Relaxed structures: Pm-3m VIr3(100) on Fm-3m HfC(100)

4 cells of VIr3(100) on 5 of HfC(100), with [001] along [01-3]; the film is strained by −3.6% and −3.6% in the plane and +2.6% along its normal. The learned potential PET-MAD placed the film on the substrate, for up to three pairs of terminations. DFT then relaxed up to 6 Å on each side of the interface, with the rest of the substrate held and the rest of the film rigid, and the same atoms of each slab alone.

The interface (25 C, 25 Hf, 48 Ir and 16 V atoms), relaxed in r2SCAN+rVV10:
114
Lattice="3.2753 6.5507 0 -6.5507 3.2753 0 0 0 38.4" pbc="T T F"
C -1.639 1.635 6.623
C -4.915 4.91 6.623
C -1.639 4.91 6.623
C 1.636 4.91 6.623
C -1.639 8.185 6.623
Hf -0.001 0 6.703
Hf -3.276 3.275 6.703
Hf -0.001 3.275 6.703
Hf -3.276 6.551 6.703
Hf -0.001 6.551 6.703
C -3.277 3.273 8.907
C -0.002 3.273 8.907
C -3.277 6.548 8.907
C -0.002 6.548 8.907
C 3.273 6.548 8.907
Hf -1.637 1.639 8.962
Hf -4.913 4.914 8.962
Hf -1.637 4.914 8.962
Hf 1.638 4.914 8.962
Hf -1.637 8.189 8.962
Hf 0 0 11.239
C -1.638 1.638 11.239
Hf -3.275 3.275 11.239
Hf 0 3.275 11.239
C -4.913 4.913 11.239
C -1.638 4.913 11.239
C 1.638 4.913 11.239
Hf -3.275 6.551 11.239
Hf 0 6.551 11.239
C -1.638 8.188 11.239
Hf 1.638 4.913 13.429
Hf -1.637 1.617 13.549
C -3.275 3.275 13.535
Hf -4.914 4.933 13.549
C 0.023 3.296 13.576
Hf -1.622 4.916 13.56
C 0.025 6.538 13.598
C 3.252 6.531 13.576
C -3.3 6.563 13.599
Hf -1.654 8.184 13.56
Hf -3.275 3.275 15.734
Hf -6.489 3.281 15.828
Hf -0.062 3.269 15.828
C -1.663 4.928 15.829
C -1.612 8.173 15.828
C -1.626 1.712 15.908
C -4.924 4.838 15.908
Hf -3.276 6.496 15.868
Hf 0.001 6.604 15.866
C 1.637 4.914 16.929
Ir -1.994 4.79 17.877
Ir -1.281 8.307 17.876
V -1.732 2.122 18.046
V -4.815 4.424 18.047
Ir 0.712 3.411 18.339
Ir 2.569 6.409 18.34
V 0.145 5.843 18.5
V -3.415 7.251 18.503
Ir -3.273 3.271 19.785
Ir 0.003 1.635 20.103
Ir -1.635 6.548 20.143
Ir -0.851 4.078 20.314
Ir -4.1 5.684 20.271
Ir 0.831 7.41 20.27
Ir -2.42 9.019 20.315
Ir 1.64 4.91 20.352
V -1.623 2.487 22.213
Ir 0.824 3.243 22.201
V -4.924 4.059 22.213
Ir -2.485 4.922 22.162
V -0.022 5.693 22.208
Ir 2.456 6.576 22.201
V -3.249 7.403 22.207
Ir -0.785 8.173 22.162
Ir 0.003 1.634 24.146
Ir -3.272 3.272 24.146
Ir -0.817 4.091 24.146
Ir 1.641 4.909 24.146
Ir -4.092 5.729 24.146
Ir -1.634 6.547 24.146
Ir 0.821 7.366 24.146
Ir -2.454 9.004 24.146
V -1.635 2.454 26.095
Ir 0.821 3.274 26.096
V -4.91 4.091 26.095
Ir -2.454 4.911 26.096
V 0.003 5.729 26.095
Ir 2.459 6.549 26.096
V -3.272 7.366 26.095
Ir -0.816 8.187 26.096
Ir 0.004 1.636 28.029
Ir -3.271 3.274 28.029
Ir -0.816 4.092 28.028
Ir 1.642 4.911 28.029
Ir -4.091 5.73 28.028
Ir -1.634 6.549 28.029
Ir 0.822 7.367 28.028
Ir -2.453 9.005 28.028
V -1.633 2.451 30.005
Ir 0.823 3.275 29.983
V -4.909 4.088 30.005
Ir -2.452 4.912 29.983
V 0.004 5.726 30.005
Ir 2.461 6.55 29.983
V -3.271 7.364 30.005
Ir -0.815 8.188 29.983
Ir 0.008 1.633 31.834
Ir -3.268 3.271 31.834
Ir -0.813 4.091 31.834
Ir 1.645 4.909 31.834
Ir -4.089 5.729 31.834
Ir -1.63 6.546 31.834
Ir 0.824 7.366 31.834
Ir -2.451 9.004 31.834

The strained slab of Pm-3m VIr3(100) alone (48 Ir and 16 V atoms), relaxed in r2SCAN+rVV10:
64
Lattice="3.2753 6.5507 0 -6.5507 3.2753 0 0 0 26.88" pbc="T T F"
V -1.616 2.454 6.636
V -4.891 4.091 6.636
V 0.022 5.729 6.636
V -3.254 7.367 6.636
Ir 0.841 3.272 6.701
Ir -2.434 4.91 6.701
Ir 2.479 6.548 6.701
Ir -0.797 8.185 6.701
Ir 0.022 1.635 8.607
Ir -3.254 3.273 8.607
Ir -0.797 4.091 8.608
Ir 1.66 4.91 8.607
Ir -4.072 5.729 8.608
Ir -1.616 6.548 8.607
Ir 0.841 7.367 8.608
Ir -2.435 9.004 8.608
V -1.616 2.454 10.555
Ir 0.841 3.273 10.575
V -4.891 4.091 10.555
Ir -2.435 4.91 10.575
V 0.022 5.729 10.555
Ir 2.478 6.548 10.575
V -3.253 7.367 10.555
Ir -0.797 8.186 10.575
Ir 0.023 1.635 12.519
Ir -3.253 3.272 12.519
Ir -0.798 4.091 12.519
Ir 1.66 4.91 12.519
Ir -4.073 5.729 12.519
Ir -1.615 6.548 12.519
Ir 0.84 7.367 12.519
Ir -2.435 9.004 12.519
V -1.615 2.454 14.467
Ir 0.841 3.274 14.468
V -4.891 4.092 14.467
Ir -2.435 4.912 14.468
V 0.022 5.729 14.467
Ir 2.478 6.549 14.468
V -3.253 7.367 14.467
Ir -0.797 8.187 14.468
Ir 0.023 1.636 16.401
Ir -3.252 3.274 16.401
Ir -0.796 4.093 16.4
Ir 1.661 4.912 16.401
Ir -4.072 5.73 16.4
Ir -1.614 6.549 16.401
Ir 0.841 7.368 16.4
Ir -2.434 9.005 16.4
V -1.614 2.451 18.377
Ir 0.842 3.275 18.355
V -4.89 4.089 18.377
Ir -2.433 4.913 18.355
V 0.023 5.727 18.377
Ir 2.48 6.551 18.355
V -3.252 7.364 18.377
Ir -0.795 8.188 18.355
Ir 0.027 1.634 20.207
Ir -3.249 3.271 20.207
Ir -0.794 4.091 20.206
Ir 1.665 4.909 20.207
Ir -4.069 5.729 20.206
Ir -1.611 6.547 20.207
Ir 0.844 7.367 20.206
Ir -2.432 9.004 20.206

The interface (25 C, 25 Hf, 48 Ir and 16 V atoms), relaxed in r2SCAN+rVV10:
114
Lattice="3.2753 6.5507 0 -6.5507 3.2753 0 0 0 38.4" pbc="T T F"
Hf -0.001 0 6.649
C -1.639 1.635 6.569
Hf -3.276 3.275 6.649
Hf -0.001 3.275 6.649
C -4.915 4.91 6.569
C -1.639 4.91 6.569
C 1.636 4.91 6.569
Hf -3.276 6.551 6.649
Hf -0.001 6.551 6.649
C -1.639 8.185 6.569
Hf -1.637 1.639 8.908
C -3.277 3.273 8.853
C -0.002 3.273 8.853
Hf -4.913 4.914 8.908
Hf -1.637 4.914 8.908
Hf 1.638 4.914 8.908
C -3.277 6.548 8.853
C -0.002 6.548 8.853
C 3.273 6.548 8.853
Hf -1.637 8.189 8.908
Hf 0 0 11.185
C -1.638 1.638 11.185
Hf -3.275 3.275 11.185
Hf 0 3.275 11.185
C -4.913 4.913 11.185
C -1.638 4.913 11.185
C 1.638 4.913 11.185
Hf -3.275 6.551 11.185
Hf 0 6.551 11.185
C -1.638 8.188 11.185
Hf -1.637 1.638 13.498
C -3.281 3.274 13.495
C -0.001 3.275 13.487
Hf -4.913 4.915 13.497
Hf -1.637 4.912 13.499
Hf 1.636 4.913 13.498
C -3.268 6.552 13.496
C -0.002 6.557 13.499
Hf -1.638 8.189 13.467
C -3.275 9.819 13.493
Hf 0.009 0.027 15.749
C -1.623 1.634 15.802
Hf -3.251 3.271 15.754
Hf 0.001 3.27 15.753
C -4.909 4.926 15.796
C -1.637 4.896 15.809
C 1.621 4.911 15.803
Hf -0.011 6.525 15.759
Hf -3.304 6.566 15.755
C -1.642 8.199 15.793
Ir -1.241 1.772 17.946
Ir -5.069 5.253 17.941
Ir -1.444 4.492 17.955
Ir 1.275 4.698 17.95
Ir -3.714 3.015 18.35
Ir -3.039 9.322 18.337
Ir -2.797 6.717 18.352
Ir -0.19 6.963 18.365
Ir 0.021 3.227 19.982
Ir -3.252 4.863 20.141
Ir 1.675 6.501 20.141
V -2.392 2.401 20.304
V -5.705 4.088 20.298
V -0.799 5.637 20.311
V -4.119 7.322 20.305
Ir -1.617 8.14 20.273
Ir -0.773 1.58 22.154
Ir -4.081 3.235 22.165
Ir -1.623 4.022 22.154
Ir 0.82 4.872 22.154
Ir -4.882 5.704 22.154
Ir -2.424 6.492 22.166
Ir 0.032 7.33 22.163
Ir -3.261 8.948 22.169
V -2.433 2.406 24.122
Ir 0.023 3.226 24.123
V -5.709 4.044 24.122
Ir -3.253 4.864 24.123
V -0.796 5.682 24.122
Ir 1.661 6.502 24.123
V -4.071 7.319 24.122
Ir -1.615 8.139 24.123
Ir -0.795 1.587 26.071
Ir -4.071 3.225 26.071
Ir -1.615 4.044 26.071
Ir 0.843 4.862 26.071
Ir -4.891 5.681 26.071
Ir -2.433 6.5 26.071
Ir 0.022 7.319 26.071
Ir -3.253 8.957 26.071
V -2.429 2.405 27.96
Ir 0.022 3.225 28.027
V -5.705 4.042 27.96
Ir -3.253 4.863 28.027
V -0.792 5.68 27.96
Ir 1.66 6.501 28.027
V -4.067 7.317 27.96
Ir -1.616 8.138 28.027
Ir -0.795 1.587 29.98
Ir -4.07 3.224 29.98
Ir -1.615 4.042 29.979
Ir 0.843 4.862 29.98
Ir -4.89 5.679 29.979
Ir -2.432 6.5 29.98
Ir 0.023 7.317 29.979
Ir -3.252 8.955 29.979
V -2.428 2.403 31.848
V -5.704 4.04 31.848
V -0.791 5.678 31.848
V -4.066 7.316 31.848
Ir 0.023 3.225 31.916
Ir -3.252 4.863 31.916
Ir 1.661 6.501 31.916
Ir -1.615 8.138 31.916

The strained slab of Pm-3m VIr3(100) alone (48 Ir and 16 V atoms), relaxed in r2SCAN+rVV10:
64
Lattice="3.2753 6.5507 0 -6.5507 3.2753 0 0 0 26.88" pbc="T T F"
Ir -1.218 1.8 6.585
Ir -3.654 3.017 6.586
Ir -1.407 4.466 6.586
Ir 1.259 4.655 6.586
Ir -5.102 5.264 6.586
Ir -2.855 6.713 6.585
Ir -0.189 6.902 6.586
Ir -3.045 9.379 6.586
Ir 0.02 3.227 8.499
Ir -3.255 4.865 8.5
Ir 1.658 6.503 8.499
Ir -1.617 8.14 8.499
V -2.436 2.407 8.665
V -5.711 4.045 8.665
V -0.798 5.683 8.665
V -4.073 7.32 8.665
Ir -0.777 1.578 10.502
Ir -4.095 3.237 10.501
Ir -1.628 4.024 10.501
Ir 0.818 4.875 10.501
Ir -4.882 5.705 10.501
Ir -2.414 6.492 10.502
Ir 0.031 7.342 10.501
Ir -3.265 8.938 10.501
V -2.436 2.407 12.469
Ir 0.021 3.227 12.47
V -5.711 4.045 12.469
Ir -3.255 4.865 12.47
V -0.798 5.683 12.469
Ir 1.658 6.503 12.47
V -4.073 7.32 12.469
Ir -1.617 8.14 12.47
Ir -0.798 1.588 14.418
Ir -4.073 3.225 14.418
Ir -1.618 4.045 14.418
Ir 0.84 4.863 14.418
Ir -4.893 5.682 14.418
Ir -2.435 6.501 14.418
Ir 0.02 7.32 14.418
Ir -3.255 8.958 14.418
V -2.432 2.405 16.306
V -5.707 4.043 16.306
V -0.794 5.681 16.306
V -4.07 7.318 16.306
Ir 0.02 3.226 16.374
Ir -3.256 4.864 16.374
Ir 1.657 6.501 16.374
Ir -1.618 8.139 16.374
Ir -0.797 1.587 18.328
Ir -4.072 3.225 18.328
Ir -1.617 4.043 18.326
Ir 0.841 4.863 18.328
Ir -4.892 5.68 18.326
Ir -2.435 6.501 18.328
Ir 0.021 7.318 18.326
Ir -3.254 8.956 18.326
V -2.431 2.404 20.195
V -5.706 4.041 20.195
V -0.793 5.679 20.195
V -4.068 7.317 20.195
Ir 0.021 3.226 20.263
Ir -3.255 4.864 20.263
Ir 1.658 6.502 20.263
Ir -1.617 8.139 20.263
